Relaxed structures from a DFT study of Al substituting for Co at the coincidence interface of Si-terminated CoSi2(111) with Ta-terminated WC-type TaN(0001)

They can include metastable forms and reference structures, such as a clean host or a free molecule. Learned potentials proposed many of the starting structures, and made any amorphous part.

A periodic cell (AlCo34N36Si70Ta48), relaxed in r2SCAN with the first 45 atoms held:
189
Lattice="9.3964 3.255 0 -7.5171 6.51 0 -0.1639 0.9145 26.5371" pbc="T T T"
Si 1.687 0.742 0.128
Si -0.131 4.011 0.103
Si 3.576 4.045 0.129
Si 7.318 3.988 0.099
Si -3.946 4.058 0.101
Si -2.024 7.272 0.135
Si 1.707 7.274 0.096
N 1.868 2.199 21.622
N -0.972 2.737 21.575
N 6.531 3.838 21.599
N 3.727 4.382 21.619
N 0.939 4.903 21.608
N -1.88 5.462 21.583
N -4.708 6.033 21.604
N 5.61 6.568 21.572
N -2.832 8.194 21.626
N 2.803 7.103 21.67
N -0.011 7.632 21.677
N 1.852 9.805 21.669
Ta 0.573 3.221 23.025
Ta 5.259 4.99 23.018
Ta -3.072 6.56 23.031
Ta -2.212 3.837 23.082
Ta 8.086 4.396 23.073
Ta 2.438 5.461 23.113
Ta -0.325 5.97 23.085
Ta -5.94 7.055 23.11
Ta 4.397 7.661 23.074
Ta -1.253 8.77 23.114
Ta 3.425 2.756 23.169
Ta 1.547 8.18 23.328
Si 5.187 3.729 25.204
Si 1.699 3.808 25.207
Si 3.328 7.011 25.234
Si -0.369 7.232 25.238
Si -4.138 7.261 25.209
Si 1.672 10.322 25.232
Si -2.219 3.852 25.54
Co -0.35 2.758 25.626
Co -2.204 6.015 25.647
Co 5.301 6.028 25.629
Co -5.937 5.936 25.697
Co 1.456 6.027 25.702
Co -0.284 9.345 25.703
Co 3.421 2.764 26.134
Si -0.226 1.889 1.565
Si -5.856 5.143 1.575
Si -2.09 5.156 1.571
Si 1.653 5.158 1.578
Si 5.411 5.167 1.565
Si -0.213 8.418 1.579
Si 3.521 1.922 1.785
Co -3.976 4.08 2.333
Co -0.232 4.068 2.333
Co 7.281 4.088 2.334
Co 1.652 7.333 2.333
Co 1.617 0.799 2.362
Co 3.531 4.124 2.373
Co -2.078 7.323 2.364
Si -2.117 3.005 3.131
Si 1.632 3.005 3.126
Si 5.408 3.016 3.133
Si -0.214 6.239 3.116
Si -3.991 6.251 3.126
Si 3.527 6.289 3.134
Si 1.616 9.502 3.126
Si -0.305 4.146 4.642
Si -4.048 4.153 4.644
Si 7.213 4.158 4.649
Si 1.579 7.407 4.639
Si 1.574 0.891 4.658
Si 3.452 4.165 4.668
Si -2.181 7.417 4.66
Co -2.185 3.075 5.429
Co 1.566 3.063 5.401
Co 5.325 3.087 5.418
Co -4.056 6.336 5.403
Co -0.311 6.327 5.392
Co 3.457 6.347 5.414
Co 1.564 9.582 5.403
Si 1.569 5.247 6.128
Si 3.454 8.519 6.144
Si -0.319 1.995 6.182
Si 3.441 2.003 6.172
Si -2.193 5.253 6.178
Si 5.324 5.263 6.191
Si -0.32 8.505 6.152
Si 1.486 3.133 7.676
Si -2.26 3.15 7.718
Si 5.246 3.166 7.694
Si -4.084 6.409 7.674
Si -0.385 6.393 7.675
Si 3.406 6.401 7.687
Si 1.486 9.656 7.672
Co 1.493 5.299 8.407
Co 3.425 8.613 8.439
Co -0.402 2.049 8.512
Co 3.378 2.083 8.476
Co -2.238 5.328 8.5
Co 5.254 5.332 8.519
Co -0.421 8.572 8.455
Si 1.515 7.522 9.036
Si 1.508 1.008 9.133
Si 7.089 4.213 9.247
Si 3.362 4.258 9.246
Si -0.391 4.247 9.289
Si -4.113 4.251 9.266
Si -2.283 7.493 9.262
Si 1.484 5.523 10.55
Si -0.593 2.087 10.713
Si 3.348 2.151 10.7
Si -0.52 8.63 10.699
Si 3.434 8.616 10.653
Si -2.292 5.397 10.763
Si 5.171 5.387 10.78
Co 1.496 7.688 11.261
Co 7.028 4.146 11.706
Co -4.133 4.338 11.665
Co -0.564 4.269 11.736
Co 3.296 4.367 11.672
Co -2.447 7.526 11.695
Al 1.352 2.045 12.136
Si -0.371 6.714 12.133
Si -2.39 2.99 12.178
Si 5.107 3.188 12.153
Si -4.502 6.559 12.211
Si 1.568 9.701 12.206
Si 3.237 6.642 12.252
Si 1.352 4.554 12.625
Ta 3.451 2.717 14.274
Ta 8.129 4.361 14.338
Ta 5.374 4.9 14.254
Ta 1.582 8.058 14.278
Ta -1.218 8.638 14.271
Ta -3.076 6.509 14.363
Ta -5.968 7.053 14.373
Ta 4.442 7.642 14.351
Ta 0.586 3.213 14.497
Ta -2.153 3.861 14.451
Ta 2.608 5.417 14.498
Ta -0.273 5.885 14.46
N 6.577 3.806 15.774
N 3.812 4.303 15.829
N -4.678 5.989 15.83
N 5.645 6.522 15.83
N 2.842 7.073 15.841
N 0.018 7.59 15.823
N -2.797 8.151 15.785
N 1.857 9.751 15.8
N 1.899 2.173 15.853
N -0.953 2.712 15.9
N 0.978 4.879 15.915
N -1.866 5.458 15.904
Ta -1.245 8.695 17.247
Ta 3.461 2.719 17.263
Ta 0.634 3.261 17.319
Ta -2.194 3.815 17.301
Ta 8.142 4.343 17.271
Ta 5.333 4.893 17.25
Ta 2.522 5.439 17.313
Ta -0.301 5.989 17.312
Ta -3.129 6.534 17.279
Ta -5.951 7.064 17.275
Ta 4.389 7.615 17.275
Ta 1.568 8.154 17.272
N 1.887 2.183 18.734
N -0.948 2.724 18.734
N 6.572 3.814 18.711
N 3.762 4.354 18.726
N 0.944 4.907 18.748
N -1.88 5.454 18.737
N -4.703 5.995 18.724
N 5.629 6.534 18.719
N 2.813 7.085 18.743
N 0.003 7.627 18.739
N -2.816 8.168 18.721
N 1.873 9.779 18.736
Ta 3.438 2.744 20.189
Ta 0.621 3.28 20.176
Ta -2.204 3.829 20.168
Ta 8.127 4.36 20.177
Ta 5.31 4.913 20.157
Ta 2.499 5.461 20.198
Ta -0.314 6.003 20.193
Ta -3.14 6.549 20.168
Ta -5.965 7.083 20.189
Ta 4.369 7.637 20.179
Ta 1.555 8.171 20.233
Ta -1.261 8.71 20.185

A slab (AlCo34N36Si70Ta48), relaxed in r2SCAN with the first 45 atoms held:
189
Lattice="9.3964 3.255 0 -7.5171 6.51 0 0 0 37.41" pbc="T T F"
N -0.974 2.744 13.722
N -3.788 3.32 13.722
N 6.529 3.841 13.749
N 0.934 4.908 13.749
N -1.882 5.469 13.722
N -4.71 6.039 13.749
N -0.03 0.044 13.817
N 4.682 1.687 13.768
N 1.865 2.205 13.768
N 3.722 4.386 13.768
N 2.799 7.108 13.817
N -0.016 7.635 13.817
Ta -1.312 1.146 15.223
Ta 0.571 3.227 15.17
Ta -2.215 3.844 15.227
Ta -5.002 4.412 15.223
Ta 5.255 4.995 15.17
Ta -0.329 5.974 15.223
Ta -3.073 6.565 15.17
Ta 1.574 0.55 15.258
Ta 6.261 2.263 15.258
Ta 3.423 2.759 15.314
Ta 2.434 5.465 15.258
Ta 1.544 8.184 15.473
Si -0.207 0.553 17.38
Si 5.188 3.728 17.352
Si 1.702 3.803 17.352
Si 3.328 7.006 17.38
Si -0.368 7.228 17.38
Si -4.138 7.257 17.352
Si -2.215 3.844 17.686
Co -0.345 2.753 17.779
Co 7.234 2.831 17.846
Co -5.937 5.933 17.846
Co -2.204 6.009 17.779
Co 1.456 6.023 17.846
Co 5.302 6.026 17.779
Co 3.423 2.759 18.279
Si 1.526 1.652 18.813
Si -0.294 4.922 18.784
Si 7.155 4.897 18.784
Si -4.108 4.968 18.784
Si 3.413 4.956 18.813
Si -2.187 8.18 18.813
Si 1.544 8.184 18.778
Al -0.645 4.384 4.399
Ta 1.553 0.587 6.502
Ta -1.275 1.131 6.497
Ta 6.248 2.225 6.502
Ta 3.428 2.75 6.499
Ta 0.632 3.279 6.504
Ta -2.248 3.833 6.501
Ta -5.043 4.381 6.5
Ta 5.292 4.93 6.498
Ta 2.483 5.472 6.499
Ta -0.329 6.049 6.505
Ta -3.155 6.557 6.496
Ta 1.541 8.194 6.508
N -0.023 0.042 7.978
N 4.674 1.677 7.974
N 1.866 2.208 7.982
N -0.963 2.751 7.973
N -3.793 3.299 7.979
N 6.555 3.84 7.974
N 3.738 4.388 7.973
N 0.925 4.933 7.976
N -1.907 5.478 7.973
N -4.724 6.017 7.974
N 2.798 7.101 7.978
N -0.018 7.654 7.987
Ta 1.542 0.588 9.414
Ta -1.275 1.129 9.409
Ta 6.243 2.216 9.414
Ta 3.423 2.76 9.411
Ta 0.604 3.302 9.407
Ta -2.214 3.845 9.402
Ta -5.036 4.389 9.411
Ta 5.302 4.929 9.406
Ta 2.484 5.473 9.413
Ta -0.334 6.015 9.411
Ta -3.154 6.558 9.405
Ta 1.544 8.184 9.425
N -0.024 0.041 10.879
N 4.677 1.678 10.866
N 1.86 2.213 10.866
N -0.964 2.755 10.857
N -3.784 3.306 10.857
N 6.554 3.842 10.862
N 3.732 4.386 10.866
N 0.92 4.93 10.862
N -1.896 5.472 10.857
N -4.722 6.017 10.862
N 2.793 7.103 10.879
N -0.017 7.643 10.88
Ta 1.541 0.589 12.332
Ta -1.28 1.123 12.321
Ta 6.244 2.214 12.332
Ta 3.423 2.759 12.332
Ta 0.607 3.297 12.305
Ta -2.215 3.844 12.3
Ta -5.038 4.396 12.321
Ta 5.297 4.929 12.305
Ta 2.485 5.475 12.332
Ta -0.325 6.014 12.321
Ta -3.152 6.562 12.305
Ta 1.544 8.184 12.377
Si -0.339 2.745 20.259
Si 7.189 2.758 20.269
Si -5.972 6.002 20.269
Si -2.203 6.01 20.259
Si 1.538 6.014 20.269
Si 5.298 6.02 20.26
Si 3.424 2.755 20.471
Co -4.086 4.928 21.032
Co -0.336 4.916 21.028
Co 7.177 4.929 21.031
Co 1.545 8.18 21.038
Co 1.509 1.648 21.071
Co 3.423 4.967 21.07
Co -2.18 8.158 21.069
Si -0.362 0.572 21.847
Si -2.214 3.838 21.831
Si 1.537 3.841 21.842
Si 5.309 3.844 21.84
Si -4.093 7.085 21.847
Si -0.311 7.074 21.842
Si 3.427 7.124 21.847
Si -0.333 4.918 23.349
Si 1.547 1.664 23.381
Si -4.091 4.919 23.357
Si 3.426 4.926 23.377
Si 7.181 4.923 23.352
Si -2.206 8.173 23.377
Si 1.544 8.18 23.363
Co -0.34 0.586 24.141
Co -2.211 3.834 24.124
Co 1.546 3.837 24.13
Co 5.306 3.835 24.125
Co -4.087 7.084 24.139
Co -0.329 7.082 24.131
Co 3.421 7.097 24.142
Si 3.425 2.747 24.892
Si 7.182 2.746 24.887
Si -0.334 2.752 24.898
Si -5.974 6.008 24.891
Si -2.211 5.999 24.897
Si 1.547 6.004 24.902
Si 5.303 6.006 24.883
Si -0.333 0.591 26.446
Si -2.22 3.832 26.418
Si 1.552 3.821 26.419
Si 5.306 3.829 26.428
Si -4.074 7.077 26.443
Si -0.322 7.089 26.422
Si 3.413 7.079 26.446
Co 3.426 2.744 27.193
Co 7.186 2.74 27.189
Co -0.338 2.77 27.213
Co -5.97 6.002 27.187
Co -2.183 5.992 27.214
Co 1.533 5.979 27.216
Co 5.307 6.001 27.187
Si 1.545 1.652 27.963
Si -4.094 4.922 27.956
Si -0.328 4.912 27.982
Si 3.438 4.912 27.965
Si 7.182 4.904 27.958
Si -2.216 8.176 27.964
Si 1.558 8.168 27.962
Si 3.439 2.734 29.484
Si -0.343 2.788 29.498
Si 7.189 2.754 29.483
Si -5.967 5.998 29.49
Si -2.165 5.992 29.495
Si 1.519 5.963 29.498
Si 5.294 5.992 29.483
Co -4.038 4.957 30.25
Co 1.486 1.675 30.256
Co 3.404 4.928 30.26
Co 7.212 4.924 30.251
Co -2.21 8.137 30.259
Co 1.565 8.102 30.254
Si -0.34 0.498 30.889
Si -2.315 3.766 30.907
Si 1.656 3.761 30.915
Si 5.308 3.827 30.898
Si -4.148 7.127 30.892
Si 3.498 7.113 30.891
Si -0.327 7.206 30.915

A slab (AlCo34N36Si70Ta48), relaxed in r2SCAN with the first 45 atoms held:
189
Lattice="9.3964 3.255 0 -7.5171 6.51 0 0 0 37.41" pbc="T T F"
N -0.974 2.744 13.722
N -3.788 3.32 13.722
N 6.529 3.841 13.749
N 0.934 4.908 13.749
N -1.882 5.469 13.722
N -4.71 6.039 13.749
N -0.03 0.044 13.817
N 4.682 1.687 13.768
N 1.865 2.205 13.768
N 3.722 4.386 13.768
N 2.799 7.108 13.817
N -0.016 7.635 13.817
Ta -1.312 1.146 15.223
Ta 0.571 3.227 15.17
Ta -2.215 3.844 15.227
Ta -5.002 4.412 15.223
Ta 5.255 4.995 15.17
Ta -0.329 5.974 15.223
Ta -3.073 6.565 15.17
Ta 1.574 0.55 15.258
Ta 6.261 2.263 15.258
Ta 3.423 2.759 15.314
Ta 2.434 5.465 15.258
Ta 1.544 8.184 15.473
Si -0.207 0.553 17.38
Si 5.188 3.728 17.352
Si 1.702 3.803 17.352
Si 3.328 7.006 17.38
Si -0.368 7.228 17.38
Si -4.138 7.257 17.352
Si -2.215 3.844 17.686
Co -0.345 2.753 17.779
Co 7.234 2.831 17.846
Co -5.937 5.933 17.846
Co -2.204 6.009 17.779
Co 1.456 6.023 17.846
Co 5.302 6.026 17.779
Co 3.423 2.759 18.279
Si 1.526 1.652 18.813
Si -0.294 4.922 18.784
Si 7.155 4.897 18.784
Si -4.108 4.968 18.784
Si 3.413 4.956 18.813
Si -2.187 8.18 18.813
Si 1.544 8.184 18.778
Ta 1.543 0.589 6.506
Ta -1.275 1.131 6.505
Ta 6.243 2.217 6.506
Ta 3.423 2.76 6.504
Ta 0.605 3.302 6.502
Ta -2.215 3.845 6.5
Ta -5.035 4.388 6.505
Ta 5.302 4.929 6.502
Ta 2.483 5.473 6.506
Ta -0.335 6.016 6.505
Ta -3.155 6.558 6.502
Ta 1.544 8.185 6.511
N -0.022 0.045 7.985
N 4.677 1.676 7.98
N 1.858 2.216 7.98
N -0.962 2.758 7.977
N -3.782 3.303 7.977
N 6.555 3.844 7.98
N 3.735 4.387 7.98
N 0.918 4.93 7.98
N -1.9 5.473 7.977
N -4.721 6.015 7.98
N 2.795 7.101 7.985
N -0.02 7.643 7.985
Ta 1.543 0.589 9.412
Ta -1.275 1.13 9.409
Ta 6.243 2.216 9.412
Ta 3.423 2.759 9.409
Ta 0.605 3.301 9.405
Ta -2.215 3.844 9.401
Ta -5.036 4.388 9.409
Ta 5.301 4.929 9.405
Ta 2.483 5.473 9.412
Ta -0.334 6.016 9.409
Ta -3.154 6.558 9.405
Ta 1.544 8.184 9.424
N -0.024 0.041 10.88
N 4.678 1.679 10.866
N 1.86 2.213 10.866
N -0.964 2.755 10.858
N -3.784 3.306 10.857
N 6.554 3.842 10.863
N 3.732 4.386 10.866
N 0.92 4.93 10.862
N -1.896 5.473 10.857
N -4.722 6.017 10.863
N 2.793 7.104 10.88
N -0.017 7.643 10.88
Ta 1.541 0.589 12.331
Ta -1.28 1.123 12.32
Ta 6.244 2.214 12.331
Ta 3.423 2.759 12.331
Ta 0.607 3.297 12.304
Ta -2.215 3.844 12.299
Ta -5.039 4.396 12.32
Ta 5.297 4.929 12.304
Ta 2.485 5.475 12.331
Ta -0.325 6.014 12.321
Ta -3.152 6.562 12.304
Ta 1.544 8.184 12.376
Si -0.34 2.748 20.26
Si 7.188 2.762 20.27
Si -5.972 6.007 20.269
Si -2.205 6.015 20.26
Si 1.538 6.019 20.271
Si 5.297 6.024 20.26
Si 3.422 2.76 20.472
Co -4.088 4.933 21.031
Co -0.337 4.921 21.027
Co 7.176 4.933 21.03
Co 1.544 8.186 21.037
Co 1.508 1.653 21.07
Co 3.423 4.973 21.07
Co -2.182 8.163 21.068
Si -0.362 0.579 21.845
Si -2.216 3.844 21.824
Si 1.536 3.847 21.837
Si 5.308 3.849 21.839
Si -4.094 7.09 21.846
Si -0.312 7.081 21.834
Si 3.426 7.13 21.846
Si 1.546 1.672 23.381
Si -4.094 4.927 23.357
Si -0.333 4.927 23.351
Si 3.424 4.934 23.378
Si 7.179 4.932 23.353
Si -2.208 8.182 23.378
Si 1.543 8.19 23.362
Co -0.342 0.597 24.14
Co -2.212 3.843 24.116
Co 1.544 3.846 24.124
Co 5.303 3.844 24.125
Co -4.087 7.093 24.139
Co -0.33 7.091 24.123
Co 3.418 7.105 24.14
Si -0.337 2.762 24.905
Si 3.423 2.757 24.894
Si 7.18 2.755 24.89
Si -5.976 6.018 24.892
Si -2.211 6.008 24.904
Si 1.545 6.012 24.91
Si 5.302 6.015 24.885
Si -0.336 0.606 26.445
Si -2.219 3.845 26.413
Si 1.547 3.837 26.414
Si 5.303 3.842 26.424
Si -4.076 7.089 26.442
Si -0.327 7.099 26.416
Si 3.41 7.092 26.445
Co 7.183 2.748 27.19
Co -0.339 2.789 27.219
Co 3.419 2.759 27.193
Co -5.973 6.015 27.184
Co -2.182 6.001 27.218
Co 1.524 5.993 27.221
Co 5.309 6.016 27.187
Si 1.543 1.666 27.973
Si -4.097 4.934 27.966
Si -0.33 4.927 28.027
Si 3.433 4.925 27.969
Si 7.18 4.919 27.963
Si -2.217 8.186 27.969
Si 1.554 8.182 27.972
Si -0.345 2.725 29.487
Si 3.432 2.753 29.47
Si 7.186 2.762 29.468
Si -5.97 6.013 29.489
Si -2.232 6.04 29.484
Si 1.583 6.016 29.488
Si 5.299 6.008 29.466
Co 1.509 1.68 30.272
Co 3.434 4.944 30.27
Co 7.194 4.913 30.263
Co -4.064 4.956 30.266
Co 1.561 8.146 30.271
Co -2.228 8.177 30.271
Si -0.337 0.533 30.891
Si 5.306 3.842 30.898
Si -4.139 7.13 30.89
Si 3.478 7.125 30.89
Al -0.329 4.929 30.977
Si -2.438 3.701 31.069
Si 1.786 3.714 31.081
Si -0.338 7.37 31.081
